Relaxed structures: P-4m2 InGaAs2(100) [zincblende (110)] on Fm-3m PbTe(100)

5 cells of InGaAs2(100) on 6 of PbTe(100), with [02-1] along [01-3]; the film is strained by +4.1% and −0.3% in the plane and −1.5% along its normal. The learned potential PET-MAD placed the film on the substrate, for up to three pairs of terminations. DFT then relaxed up to 6 Å on each side of the interface, with the rest of the substrate held and the rest of the film rigid, and the same atoms of each slab alone.

The interface (60 As, 30 Ga, 30 In, 42 Pb and 42 Te atoms), relaxed in r2SCAN+rVV10:
204
Lattice="4.6017 9.2034 0 -9.2034 9.2034 0 0 0 60.48" pbc="T T F"
Te -2.306 6.905 7.681
Te 2.296 6.905 7.681
Te -6.907 11.506 7.681
Te -2.306 11.506 7.681
Te 2.296 11.506 7.681
Te -2.306 16.108 7.681
Pb -0.006 0.011 7.83
Pb -4.607 4.613 7.83
Pb -0.006 4.613 7.83
Pb -4.607 9.214 7.83
Pb -0.006 9.214 7.83
Pb -4.607 13.816 7.83
Pb -2.298 2.302 10.803
Pb -6.9 6.903 10.803
Pb -2.298 6.903 10.803
Pb 2.304 6.903 10.803
Pb -6.9 11.505 10.803
Pb -2.298 11.505 10.803
Te 0 4.597 10.902
Te -4.602 9.199 10.902
Te 0 9.199 10.902
Te -4.602 13.801 10.902
Te 0 13.801 10.902
Te -4.602 18.402 10.902
Pb 0 0 14.195
Te -2.301 2.301 14.195
Pb -4.602 4.602 14.195
Pb 0 4.602 14.195
Te -6.902 6.903 14.195
Te -2.301 6.902 14.195
Te 2.301 6.902 14.195
Pb -4.602 9.203 14.195
Pb 0 9.203 14.195
Te -6.902 11.504 14.195
Te -2.301 11.504 14.195
Pb -4.602 13.805 14.195
Te 0 0 17.449
Pb -2.301 2.301 17.449
Te -4.602 4.602 17.449
Te 0 4.602 17.449
Pb -6.902 6.902 17.449
Pb -2.301 6.902 17.449
Pb 2.301 6.902 17.449
Te -4.602 9.203 17.449
Te 0 9.203 17.449
Pb -6.902 11.504 17.449
Pb -2.301 11.504 17.449
Te -4.602 13.805 17.449
Pb 0 0 20.703
Te -2.301 2.301 20.703
Pb -4.602 4.602 20.703
Pb 0 4.602 20.703
Te -6.902 6.902 20.703
Te -2.301 6.902 20.703
Te 2.301 6.902 20.703
Pb -4.602 9.203 20.703
Pb 0 9.203 20.703
Te -6.902 11.504 20.703
Te -2.301 11.504 20.703
Pb -4.602 13.805 20.703
Pb -2.22 6.908 23.921
Te -9.119 9.178 23.92
Te -4.574 9.18 23.903
Pb -6.803 11.503 23.906
Pb -2.42 11.526 23.912
Te -4.631 13.835 23.94
Te 0.025 4.572 24.039
Pb 2.285 6.907 23.957
Te -0.049 9.231 24.005
Pb 2.288 11.415 23.975
Pb -2.293 16.032 23.991
Te -4.53 4.554 24.054
Pb 4.508 9.139 26.98
Te 2.329 11.375 27.031
Te -6.81 6.818 27.066
Te 2.139 7.166 27.053
Te -2.65 11.801 27.138
Pb -0.194 13.771 27.119
Pb -0.117 4.363 27.207
Pb -4.617 8.983 27.26
Pb -0.382 9.662 27.454
Te -2.132 6.944 27.627
Te -6.888 11.464 27.621
Pb -5.278 14.311 28.296
As -3.756 16.811 30.033
As -1.647 3.801 30.127
As 1.771 5.667 30.216
In -0.866 6.276 30.227
As -4.624 9.347 30.17
In -7.158 9.998 30.169
As -0.743 11.066 30.172
In -3.293 11.581 30.167
In 0.434 13.367 30.482
In 2.96 7.933 30.615
As -4.241 13.341 31.988
As -5.196 5.985 32.07
Ga -3.1 15.579 32.086
Ga -1.152 2.712 32.245
As -1.478 7.86 32.206
Ga -3.951 8.161 32.19
As -7.923 11.484 32.196
Ga -6.744 13.66 32.215
As 2.185 9.745 32.266
Ga -0.263 10.026 32.309
In -3.532 11.881 34.137
In -4.438 4.508 34.182
As 1.872 5.75 34.247
In -0.711 6.311 34.212
In 2.989 8.148 34.238
As -4.583 9.439 34.225
In -7.164 9.972 34.213
As -3.645 16.767 34.213
As -1.852 3.937 34.264
As -0.949 11.318 34.275
Ga -1.183 2.634 36.251
As -5.152 5.972 36.251
As -1.47 7.813 36.251
Ga -3.944 8.156 36.251
As 2.211 9.654 36.251
Ga -0.262 9.997 36.251
As -7.913 11.494 36.251
As -4.232 13.335 36.251
Ga -6.705 13.678 36.251
Ga -3.023 15.519 36.251
As -1.829 3.909 38.284
In -4.411 4.47 38.285
As 1.852 5.75 38.284
In -0.73 6.31 38.285
In 2.952 8.151 38.285
As -4.59 9.431 38.284
In -7.172 9.992 38.285
As -0.909 11.272 38.284
In -3.491 11.832 38.285
As -3.67 16.794 38.284
Ga -1.183 2.634 40.318
As -5.152 5.972 40.318
As -1.47 7.813 40.318
Ga -3.944 8.156 40.318
As 2.211 9.654 40.318
Ga -0.262 9.997 40.318
As -7.913 11.494 40.318
As -4.232 13.335 40.318
Ga -6.705 13.678 40.318
Ga -3.023 15.519 40.318
As -1.829 3.909 42.351
In -4.411 4.47 42.352
As 1.852 5.75 42.351
In -0.73 6.31 42.352
In 2.952 8.151 42.352
As -4.59 9.431 42.351
In -7.172 9.992 42.352
As -0.909 11.272 42.351
In -3.491 11.832 42.352
As -3.67 16.794 42.351
Ga -1.183 2.634 44.385
As -5.152 5.972 44.385
As -1.47 7.813 44.385
Ga -3.944 8.156 44.385
As 2.211 9.654 44.385
Ga -0.262 9.997 44.385
As -7.913 11.494 44.385
As -4.232 13.335 44.385
Ga -6.705 13.678 44.385
Ga -3.023 15.519 44.385
As -1.829 3.909 46.418
In -4.411 4.47 46.419
As 1.852 5.75 46.418
In -0.73 6.31 46.419
In 2.952 8.151 46.419
As -4.59 9.431 46.418
In -7.172 9.992 46.419
As -0.909 11.272 46.418
In -3.491 11.832 46.419
As -3.67 16.794 46.418
Ga -1.178 2.618 48.426
Ga -3.939 8.14 48.426
Ga -0.258 9.98 48.426
Ga -6.7 13.662 48.426
Ga -3.019 15.502 48.426
As -5.14 5.941 48.483
As -1.459 7.781 48.483
As 2.222 9.622 48.483
As -7.901 11.463 48.483
As -4.22 13.303 48.483
As -1.839 3.934 50.443
As 1.843 5.775 50.443
As -4.599 9.456 50.443
As -0.918 11.297 50.443
As -3.679 16.819 50.443
In -4.42 4.495 50.618
In -0.738 6.336 50.618
In 2.943 8.177 50.618
In -7.181 10.017 50.618
In -3.499 11.858 50.618
Ga -1.012 2.283 52.035
Ga -3.773 7.805 52.035
Ga -0.091 9.645 52.035
Ga -6.534 13.327 52.035
Ga -2.852 15.167 52.035
As -5.113 5.882 52.789
As -1.432 7.723 52.789
As 2.25 9.563 52.789
As -7.874 11.404 52.789
As -4.193 13.245 52.789

The strained slab of P-4m2 InGaAs2(100) [zincblende (110)] alone (60 As, 30 Ga and 30 In atoms), relaxed in r2SCAN+rVV10:
120
Lattice="4.6017 9.2034 0 -9.2034 9.2034 0 0 0 35.84" pbc="T T F"
As -1.716 3.724 6.529
As 1.966 5.565 6.529
As -4.477 9.246 6.528
As -0.796 11.087 6.529
As -3.556 16.609 6.529
In -0.511 5.916 7.166
In 3.171 7.757 7.166
In -6.953 9.598 7.166
In -3.272 11.438 7.166
In 0.409 13.279 7.166
Ga -1.167 2.63 8.667
As -5.134 5.96 8.691
As -1.452 7.8 8.691
Ga -3.928 8.152 8.666
As 2.229 9.641 8.691
Ga -0.247 9.993 8.667
As -7.895 11.482 8.691
As -4.213 13.322 8.691
Ga -6.689 13.674 8.666
Ga -3.008 15.514 8.666
As -1.794 3.874 10.751
In -4.38 4.448 10.761
As 1.888 5.715 10.751
In -0.699 6.288 10.761
In 2.983 8.129 10.761
As -4.554 9.396 10.751
In -7.141 9.97 10.761
As -0.873 11.237 10.751
In -3.46 11.81 10.761
As -3.634 16.759 10.751
Ga -1.159 2.611 12.786
As -5.129 5.949 12.786
As -1.447 7.79 12.786
Ga -3.92 8.133 12.786
As 2.234 9.63 12.786
Ga -0.239 9.974 12.786
As -7.89 11.471 12.786
As -4.208 13.312 12.786
Ga -6.681 13.655 12.786
Ga -3 15.496 12.786
As -1.806 3.886 14.819
In -4.388 4.447 14.82
As 1.876 5.727 14.819
In -0.706 6.287 14.82
In 2.975 8.128 14.82
As -4.567 9.408 14.819
In -7.149 9.969 14.82
As -0.885 11.249 14.819
In -3.467 11.809 14.82
As -3.646 16.771 14.819
Ga -1.159 2.611 16.853
As -5.129 5.949 16.853
As -1.447 7.79 16.853
Ga -3.92 8.133 16.853
As 2.234 9.63 16.853
Ga -0.239 9.974 16.853
As -7.89 11.471 16.853
As -4.208 13.312 16.853
Ga -6.681 13.655 16.853
Ga -3 15.496 16.853
As -1.806 3.886 18.886
In -4.388 4.447 18.887
As 1.876 5.727 18.886
In -0.706 6.287 18.887
In 2.975 8.128 18.887
As -4.567 9.408 18.886
In -7.149 9.969 18.887
As -0.885 11.249 18.886
In -3.467 11.809 18.887
As -3.646 16.771 18.886
Ga -1.159 2.611 20.92
As -5.129 5.949 20.92
As -1.447 7.79 20.92
Ga -3.92 8.133 20.92
As 2.234 9.63 20.92
Ga -0.239 9.974 20.92
As -7.89 11.471 20.92
As -4.208 13.312 20.92
Ga -6.681 13.655 20.92
Ga -3 15.496 20.92
As -1.806 3.886 22.953
In -4.388 4.447 22.954
As 1.876 5.727 22.953
In -0.706 6.287 22.954
In 2.975 8.128 22.954
As -4.567 9.408 22.953
In -7.149 9.969 22.954
As -0.885 11.249 22.953
In -3.467 11.809 22.954
As -3.646 16.771 22.953
Ga -1.155 2.595 24.961
As -5.117 5.917 25.018
As -1.436 7.758 25.018
Ga -3.916 8.117 24.961
As 2.246 9.599 25.018
Ga -0.235 9.957 24.961
As -7.878 11.439 25.018
As -4.197 13.28 25.018
Ga -6.677 13.639 24.961
Ga -2.996 15.479 24.961
As -1.815 3.911 26.978
As 1.866 5.752 26.978
As -4.576 9.433 26.978
As -0.895 11.274 26.978
As -3.656 16.796 26.978
In -4.396 4.472 27.153
In -0.715 6.313 27.153
In 2.966 8.154 27.153
In -7.157 9.994 27.153
In -3.476 11.835 27.153
Ga -0.989 2.26 28.57
Ga -3.749 7.782 28.57
Ga -0.068 9.622 28.57
Ga -6.511 13.304 28.57
Ga -2.829 15.144 28.57
As -5.09 5.859 29.324
As -1.408 7.699 29.324
As 2.273 9.54 29.324
As -7.851 11.381 29.324
As -4.17 13.222 29.324

The interface (60 As, 30 Ga, 30 In, 42 Pb and 42 Te atoms), relaxed in r2SCAN+rVV10:
204
Lattice="4.6017 9.2034 0 -9.2034 9.2034 0 0 0 60.48" pbc="T T F"
Te -2.306 6.905 7.713
Te 2.296 6.905 7.713
Te -6.907 11.506 7.713
Te -2.306 11.506 7.713
Te 2.296 11.506 7.713
Te -2.306 16.108 7.713
Pb -0.006 0.011 7.863
Pb -4.607 4.613 7.863
Pb -0.006 4.613 7.863
Pb -4.607 9.214 7.863
Pb -0.006 9.214 7.863
Pb -4.607 13.816 7.863
Pb -2.298 2.302 10.835
Pb -6.9 6.903 10.835
Pb -2.298 6.903 10.835
Pb 2.304 6.903 10.835
Pb -6.9 11.505 10.835
Pb -2.298 11.505 10.835
Te 0 4.597 10.935
Te -4.602 9.199 10.935
Te 0 9.199 10.935
Te -4.602 13.801 10.935
Te 0 13.801 10.935
Te -4.602 18.402 10.935
Pb 0 0 14.228
Te -2.301 2.301 14.228
Pb -4.602 4.602 14.228
Pb 0 4.602 14.228
Te -6.902 6.903 14.228
Te -2.301 6.902 14.228
Te 2.301 6.902 14.228
Pb -4.602 9.203 14.228
Pb 0 9.203 14.228
Te -6.902 11.504 14.228
Te -2.301 11.504 14.228
Pb -4.602 13.805 14.228
Te 0 0 17.482
Pb -2.301 2.301 17.482
Te -4.602 4.602 17.482
Te 0 4.602 17.482
Pb -6.902 6.902 17.482
Pb -2.301 6.902 17.482
Pb 2.301 6.902 17.482
Te -4.602 9.203 17.482
Te 0 9.203 17.482
Pb -6.902 11.504 17.482
Pb -2.301 11.504 17.482
Te -4.602 13.805 17.482
Pb 0 0 20.736
Te -2.301 2.301 20.736
Pb -4.602 4.602 20.736
Pb 0 4.602 20.736
Te -6.902 6.902 20.736
Te -2.301 6.902 20.736
Te 2.301 6.902 20.736
Pb -4.602 9.203 20.736
Pb 0 9.203 20.736
Te -6.902 11.504 20.736
Te -2.301 11.504 20.736
Pb -4.602 13.805 20.736
Pb 2.207 6.919 23.858
Te 0.007 9.203 23.916
Pb 2.323 11.462 23.862
Te 0 13.769 23.92
Te -0.047 4.624 24.021
Pb -2.325 6.946 23.994
Te -4.674 9.244 24.044
Te 4.585 9.178 23.961
Pb -2.288 11.455 23.974
Pb -6.983 11.556 23.973
Pb -6.845 6.886 24.111
Te -4.651 13.808 24.106
Te -2.518 6.968 27.04
Te -2.276 11.434 27.033
Pb -0.023 13.724 27.109
Pb -9.011 9.143 27.239
Pb -4.454 13.714 27.184
Pb -4.668 9.449 27.329
Te -2.143 15.9 27.298
Te -7.04 11.668 27.429
Pb -0.141 9.102 27.506
Pb -0.474 4.721 27.717
Te 2.24 6.776 27.86
Te 2.475 11.092 28.143
As -8.125 9.259 30.086
As -4.315 11.064 30.053
As -0.597 12.951 30.058
As -1.52 5.735 30.226
Ga -0.545 8.099 30.153
As 1.992 7.667 30.328
Ga -6.77 11.3 30.283
Ga 3.304 9.817 30.4
Ga -3.905 5.702 30.739
Ga -2.964 13.02 30.686
As 1.706 3.583 32.17
In -0.843 4.223 32.246
In 2.819 5.956 32.164
In -7.365 7.838 32.157
In -3.611 9.738 32.239
In 0.053 11.534 32.245
As -4.76 7.356 32.305
As -1.062 9.169 32.329
As -3.812 14.628 32.299
As 2.621 11.052 32.383
As 2.064 7.486 34.231
As -8.062 9.334 34.249
As -1.625 5.688 34.299
Ga -4.098 6.026 34.322
Ga -0.409 7.864 34.311
Ga 3.27 9.677 34.321
As -4.407 11.195 34.289
Ga -6.878 11.546 34.264
As -0.704 13.046 34.281
Ga -3.171 13.355 34.342
As 1.695 3.622 36.325
In -0.887 4.182 36.326
In 2.794 6.023 36.326
As -4.747 7.303 36.325
In -7.329 7.863 36.326
As -1.066 9.144 36.325
In -3.648 9.704 36.326
As 2.616 10.984 36.325
In 0.033 11.545 36.326
As -3.827 14.666 36.325
As -1.628 5.684 38.359
Ga -4.101 6.028 38.359
As 2.054 7.525 38.359
Ga -0.419 7.869 38.359
As -8.07 9.366 38.359
Ga 3.262 9.709 38.359
As -4.389 11.207 38.359
Ga -6.862 11.55 38.359
As -0.707 13.047 38.359
Ga -3.18 13.391 38.359
As 1.695 3.622 40.392
In -0.887 4.182 40.393
In 2.794 6.023 40.393
As -4.747 7.303 40.392
In -7.329 7.863 40.393
As -1.066 9.144 40.392
In -3.648 9.704 40.393
As 2.616 10.984 40.392
In 0.033 11.545 40.393
As -3.827 14.666 40.392
As -1.628 5.684 42.426
Ga -4.101 6.028 42.426
As 2.054 7.525 42.426
Ga -0.419 7.869 42.426
As -8.07 9.366 42.426
Ga 3.262 9.709 42.426
As -4.389 11.207 42.426
Ga -6.862 11.55 42.426
As -0.707 13.047 42.426
Ga -3.18 13.391 42.426
As 1.695 3.622 44.459
In -0.887 4.182 44.46
In 2.794 6.023 44.46
As -4.747 7.303 44.459
In -7.329 7.863 44.46
As -1.066 9.144 44.459
In -3.648 9.704 44.46
As 2.616 10.984 44.459
In 0.033 11.545 44.46
As -3.827 14.666 44.459
As -1.628 5.684 46.493
Ga -4.101 6.028 46.493
As 2.054 7.525 46.493
Ga -0.419 7.869 46.493
As -8.07 9.366 46.493
Ga 3.262 9.709 46.493
As -4.389 11.207 46.493
Ga -6.862 11.55 46.493
As -0.707 13.047 46.493
Ga -3.18 13.391 46.493
As 1.713 3.606 48.531
In -0.876 4.181 48.511
In 2.805 6.022 48.511
As -4.729 7.287 48.531
In -7.319 7.862 48.511
As -1.048 9.128 48.531
In -3.637 9.703 48.511
As 2.633 10.969 48.531
In 0.044 11.544 48.511
As -3.809 14.65 48.531
As -1.63 5.692 50.58
Ga -4.103 6.039 50.615
As 2.052 7.533 50.58
Ga -0.421 7.879 50.615
As -8.072 9.373 50.58
Ga 3.26 9.72 50.615
As -4.391 11.214 50.58
Ga -6.864 11.561 50.615
As -0.71 13.055 50.58
Ga -3.182 13.401 50.615
In -0.693 3.81 52.112
In -7.135 7.491 52.112
In -3.453 9.332 52.112
In 0.228 11.172 52.112
In -6.215 14.854 52.112
As -4.658 7.138 52.759
As -0.977 8.978 52.759
As 2.705 10.819 52.759
As -7.419 12.66 52.759
As -3.738 14.5 52.759

The strained slab of P-4m2 InGaAs2(100) [zincblende (110)] alone (60 As, 30 Ga and 30 In atoms), relaxed in r2SCAN+rVV10:
120
Lattice="4.6017 9.2034 0 -9.2034 9.2034 0 0 0 35.84" pbc="T T F"
As -1.627 5.579 6.524
As 2.058 7.421 6.524
As -8.065 9.259 6.523
As -4.387 11.097 6.522
As -0.708 12.938 6.524
Ga -3.963 5.647 7.292
Ga -0.279 7.489 7.291
Ga 3.405 9.331 7.293
Ga -6.721 11.171 7.293
Ga -3.043 13.009 7.292
In -0.932 4.191 8.692
In 2.75 6.032 8.692
In -7.375 7.872 8.692
In -3.694 9.711 8.692
In -0.012 11.552 8.692
As 1.645 3.638 8.868
As -4.798 7.317 8.867
As -1.117 9.158 8.867
As 2.566 11 8.868
As -3.877 14.68 8.867
As -1.66 5.644 10.817
As 2.022 7.484 10.817
As -8.101 9.324 10.817
As -4.42 11.164 10.816
As -0.74 13.005 10.817
Ga -4.137 5.997 10.885
Ga -0.455 7.839 10.885
Ga 3.227 9.68 10.885
Ga -6.898 11.52 10.885
Ga -3.217 13.361 10.885
As 1.656 3.609 12.887
In -0.926 4.169 12.888
In 2.755 6.01 12.888
As -4.787 7.29 12.887
In -7.369 7.85 12.888
As -1.105 9.131 12.887
In -3.687 9.691 12.888
As 2.576 10.971 12.887
In -0.006 11.532 12.888
As -3.866 14.653 12.887
As -1.667 5.671 14.921
Ga -4.14 6.015 14.921
As 2.014 7.512 14.921
Ga -0.459 7.856 14.921
As -8.11 9.353 14.921
Ga 3.223 9.696 14.921
As -4.428 11.194 14.921
Ga -6.901 11.537 14.921
As -0.747 13.034 14.921
Ga -3.22 13.378 14.921
As 1.656 3.609 16.954
In -0.926 4.169 16.955
In 2.755 6.01 16.955
As -4.787 7.29 16.954
In -7.369 7.85 16.955
As -1.105 9.131 16.954
In -3.687 9.691 16.955
As 2.576 10.971 16.954
In -0.006 11.532 16.955
As -3.866 14.653 16.954
As -1.667 5.671 18.988
Ga -4.14 6.015 18.988
As 2.014 7.512 18.988
Ga -0.459 7.856 18.988
As -8.11 9.353 18.988
Ga 3.223 9.696 18.988
As -4.428 11.194 18.988
Ga -6.901 11.537 18.988
As -0.747 13.034 18.988
Ga -3.22 13.378 18.988
As 1.656 3.609 21.021
In -0.926 4.169 21.022
In 2.755 6.01 21.022
As -4.787 7.29 21.021
In -7.369 7.85 21.022
As -1.105 9.131 21.021
In -3.687 9.691 21.022
As 2.576 10.971 21.021
In -0.006 11.532 21.022
As -3.866 14.653 21.021
As -1.667 5.671 23.055
Ga -4.14 6.015 23.055
As 2.014 7.512 23.055
Ga -0.459 7.856 23.055
As -8.11 9.353 23.055
Ga 3.223 9.696 23.055
As -4.428 11.194 23.055
Ga -6.901 11.537 23.055
As -0.747 13.034 23.055
Ga -3.22 13.378 23.055
As 1.674 3.593 25.093
In -0.916 4.168 25.073
In 2.766 6.009 25.073
As -4.769 7.274 25.093
In -7.358 7.849 25.073
As -1.088 9.115 25.093
In -3.677 9.69 25.073
As 2.594 10.955 25.093
In 0.005 11.531 25.073
As -3.848 14.637 25.093
As -1.669 5.679 27.142
As 2.012 7.52 27.142
As -8.112 9.361 27.142
As -4.43 11.201 27.142
As -0.749 13.042 27.142
Ga -4.142 6.026 27.177
Ga -0.461 7.866 27.177
Ga 3.221 9.707 27.177
Ga -6.903 11.548 27.177
Ga -3.222 13.388 27.177
In -0.732 3.797 28.674
In -7.174 7.478 28.674
In -3.493 9.319 28.674
In 0.188 11.159 28.674
In -6.254 14.841 28.674
As -4.697 7.125 29.321
As -1.016 8.965 29.321
As 2.665 10.806 29.321
As -7.458 12.647 29.321
As -3.777 14.487 29.321
